Relaxed surfaces of ReTaBaNaO6 (F-43m)

Miller indices refer to the conventional cell with roughly a = 8.0 Å. A slab's termination, or an adsorbate's site, needn't be the most stable one. Unless it was free, the lattice is the bulk crystal's, which may come from another functional.

A (100) slab (4 Ba, 4 Na, 24 O, 4 Re and 4 Ta atoms, net moment 0.3 μB), relaxed in r2SCAN with the first 20 atoms held:
40
Lattice="5.6544 0 0 0 5.6544 0 0 0 29.7779" pbc="T T F"
O 0 0 11.892
Ba 2.827 0 11.898
Na 0 2.827 11.898
O 2.827 2.827 11.904
Re 0 0 13.894
O 1.42 1.42 13.894
O 4.234 1.42 13.894
Ta 2.827 2.827 13.894
O 1.42 4.234 13.894
O 4.234 4.234 13.894
O 0 0 15.896
Na 2.827 0 15.89
Ba 0 2.827 15.89
O 2.827 2.827 15.884
Ta 0 0 17.886
O 1.407 1.407 17.886
O 4.248 1.407 17.886
Re 2.827 2.827 17.886
O 1.407 4.248 17.886
O 4.248 4.248 17.886
Ba 0 2.827 7.846
O 0 0 7.922
O 2.827 2.827 7.94
Na 2.827 0 8.266
Ta 0 0 9.824
O 1.404 1.418 9.879
O 4.251 1.418 9.879
Re 2.827 2.827 9.853
O 1.404 4.236 9.879
O 4.251 4.236 9.879
O 0 0 19.936
Ba 2.827 0 19.896
O 2.827 2.827 19.908
Na 0 2.827 20.183
Re 0 0 21.834
Ta 2.827 2.827 21.77
O 1.429 1.432 21.917
O 4.226 1.432 21.917
O 1.429 4.222 21.917
O 4.226 4.222 21.917

A (211) slab (8 Ba, 8 Na, 48 O, 8 Re and 8 Ta atoms, net moment 1.2 μB), relaxed in r2SCAN with the first 24 atoms held:
80
Lattice="5.6544 0 0 0 13.843 0 0 0 28.8523" pbc="T T F"
O 1.407 3.437 12.8
O 4.248 3.437 12.8
O 1.42 10.37 12.792
O 4.234 10.37 12.792
Ta 0 2.288 13.611
Ba 0 5.748 13.611
O 2.827 5.752 13.616
Re 0 9.209 13.611
Na 0 12.67 13.611
O 2.827 12.666 13.606
O 1.407 1.138 14.422
O 4.248 1.138 14.422
O 1.42 8.049 14.43
O 4.234 8.049 14.43
O 0 3.435 15.236
Na 2.827 3.439 15.241
Ta 2.827 6.9 15.241
O 0 10.364 15.247
Ba 2.827 10.36 15.241
Re 2.827 13.821 15.241
O 1.42 5.75 16.053
O 4.234 5.75 16.053
O 1.407 12.661 16.061
O 4.248 12.661 16.061
O 2.807 3.145 7.437
O 1.986 10.158 7.698
Ba 2.79 5.608 8.408
Na 2.276 12.403 8.521
Ta 2.872 2.163 8.942
O 5.407 5.502 8.923
O 5.647 12.553 8.879
Re 2.538 9.146 8.972
O 1.329 7.706 9.098
O 1.494 0.986 9.376
O 4.423 1.244 9.397
O 4.011 7.969 9.724
O 2.776 3.484 10.281
Ta 5.547 6.771 10.277
Ba 5.587 10.387 10.305
O 2.989 10.461 10.277
Re 0.013 13.766 10.288
Na 5.624 3.566 10.601
O 1.4 5.769 11.15
O 1.411 12.653 11.21
O 4.234 12.729 11.246
O 4.226 5.772 11.295
O 0.023 1.212 11.967
Re 2.803 4.62 12.013
O 0.082 8.079 11.956
Ta 2.832 11.547 12.013
Ba 2.829 1.105 12.062
Na 2.836 7.897 12.104
Na 5.649 8.098 16.552
Ba 0.004 1.164 16.75
Re 0.006 4.559 16.825
Ta 5.648 11.482 16.821
O 2.773 1.056 16.948
O 2.807 8.018 16.894
O 4.223 3.378 17.518
O 1.451 3.447 17.685
O 4.296 10.304 17.657
O 1.408 10.426 17.728
Ba 2.831 5.737 18.432
Na 2.934 12.56 18.402
O 0.003 5.783 18.473
Ta 2.888 2.417 18.587
Re 2.847 9.316 18.595
O 5.337 12.606 18.645
O 4.338 1.123 19.231
O 1.467 8.136 19.583
O 4.182 8.093 19.563
Re 0.208 0.157 19.821
O 1.325 1.59 19.761
O 3.178 3.624 19.94
Ta 0.007 7.002 19.889
O 2.912 10.559 20.006
Ba 0.073 10.549 20.28
Na 5.395 3.695 20.649
O 0.86 12.951 21.046
O 0.005 5.979 21.352

A (110) slab (4 Ba, 4 Na, 24 O, 4 Re and 4 Ta atoms), relaxed in r2SCAN:
40
Lattice="5.6544 0 0 0 7.9838 0 0 0 27.1225" pbc="T T F"
O 2.705 4.041 7.442
O 4.358 0.065 8.275
Re 2.737 3.925 9.134
Ba 5.631 5.842 9.12
O 2.737 6.011 9.277
Na 5.633 1.877 9.439
O 2.704 2.01 9.361
Ta 2.984 7.958 9.468
O 1.162 0.023 10.454
O 4.221 4.054 10.723
O 1.486 4.074 10.87
O 4.011 7.916 10.997
Re 0.026 0.018 12.15
O 5.629 2.033 12.09
Ta 5.609 4.037 12.113
Na 2.793 5.845 12.123
O 0.014 6.014 12.127
Ba 2.787 2.08 12.203
O 1.552 7.978 13.431
O 4.111 4.07 13.462
O 4.369 0.079 13.666
O 1.273 3.986 13.697
Ba 0.038 6.072 14.926
Ta 2.871 0.045 15.015
Na 0.033 1.854 15.005
O 2.812 2.023 15.002
Re 2.8 4.01 14.979
O 2.851 6.026 15.037
O 4.469 3.925 16.131
O 1.338 0.083 16.257
O 4.258 0.061 16.406
O 1.664 4.017 16.675
Ta 5.497 3.967 17.66
Na 2.85 5.87 17.691
O 0.09 2.02 17.85
O 0.12 6.003 17.768
Ba 2.85 1.851 18.008
Re 0.09 7.918 17.994
O 4.124 4.057 18.854
O 0.128 0.052 19.686

A (311) slab (10 Ba, 10 Na, 60 O, 10 Re and 10 Ta atoms), relaxed in r2SCAN with the first 40 atoms held:
100
Lattice="9.7833 0 0 -3.2473 10.8231 0 0 0 27.2595" pbc="T T F"
Ta 6.526 4.921 11.516
Ta 4.902 10.333 11.516
O 4.071 1.231 12.127
O 8.962 1.224 12.116
Ba 3.263 3.938 12.119
O 8.149 3.941 12.117
O 2.447 6.642 12.127
O 7.339 6.635 12.116
Ba 1.639 9.349 12.119
O 6.526 9.352 12.117
Re 0 2.954 12.721
Re -1.624 8.366 12.721
O 1.634 1.967 13.326
Na 6.52 1.97 13.324
O 0.821 4.685 13.327
O 5.713 4.677 13.315
O 0.01 7.379 13.326
Na 4.897 7.382 13.324
O -0.803 10.096 13.327
O 4.089 10.089 13.315
Ta 3.258 0.987 13.927
Ta 1.634 6.398 13.927
O 4.881 0.006 14.527
Ba 9.778 0.003 14.529
O 4.071 2.701 14.526
O 8.962 2.708 14.538
O 3.258 5.418 14.527
Ba 8.154 5.415 14.529
O 2.447 8.112 14.526
O 7.339 8.119 14.538
Re 4.892 4.431 15.132
Re 3.268 9.843 15.132
O 2.445 0.743 15.726
O 7.336 0.75 15.738
Na 1.629 3.447 15.735
O 6.526 3.444 15.737
O 0.821 6.154 15.726
O 5.713 6.162 15.738
Na 0.005 8.859 15.735
O 4.902 8.856 15.737
O 0.621 4.319 7.692
O -1.004 9.73 7.691
Re -0.734 5.326 8.497
Re -2.357 10.738 8.497
O 0.758 1.806 8.615
O 5.738 1.834 8.606
O -0.865 7.217 8.613
O 4.114 7.246 8.606
Na 4.886 4.292 8.786
Na 3.263 9.704 8.787
Ta 1.597 3.515 9.227
Ta -0.027 8.926 9.226
Ba 8.058 2.334 9.555
O 3.272 2.595 9.58
O 7.386 5.142 9.636
Ba 6.435 7.746 9.555
O 1.648 8.005 9.58
O 5.763 10.554 9.636
O 2.502 5.184 9.661
O 0.879 10.595 9.66
Re 4.89 1.506 10.208
Re 3.266 6.918 10.208
O 6.529 0.48 10.867
O 0.845 3.246 10.93
O 5.699 3.215 10.922
O 4.905 5.892 10.867
O 4.075 8.626 10.923
O -0.779 8.657 10.93
Na 1.676 0.514 11.297
Na 0.051 5.925 11.298
Ta 8.133 2.487 16.39
Ta 6.509 7.898 16.389
O 4.068 4.203 16.819
O 2.444 9.614 16.819
O 0.091 1.542 16.853
O -1.532 6.954 16.853
Ba 4.917 1.516 17.048
O -0.845 4.184 16.971
Ba 3.294 6.928 17.048
O -2.468 9.596 16.971
Re 1.543 0.514 17.595
Re -0.081 5.925 17.595
O 7.428 2.079 18.096
O 2.512 2.178 18.098
O 1.59 5.031 18.073
Na 6.108 5.005 18.087
O 5.805 7.49 18.095
O 0.889 7.59 18.098
O -0.034 10.442 18.074
Na 4.486 10.417 18.088
Ta 2.801 3.834 19.002
Ta 1.178 9.246 19.002
O 0.666 0.275 19.171
O -0.957 5.685 19.172
O 4.473 4.311 19.507
O 2.849 9.725 19.507
Ba -0.518 2.949 19.699
Ba -2.14 8.358 19.697
O 1.791 3.565 20.471
O 0.169 8.976 20.472
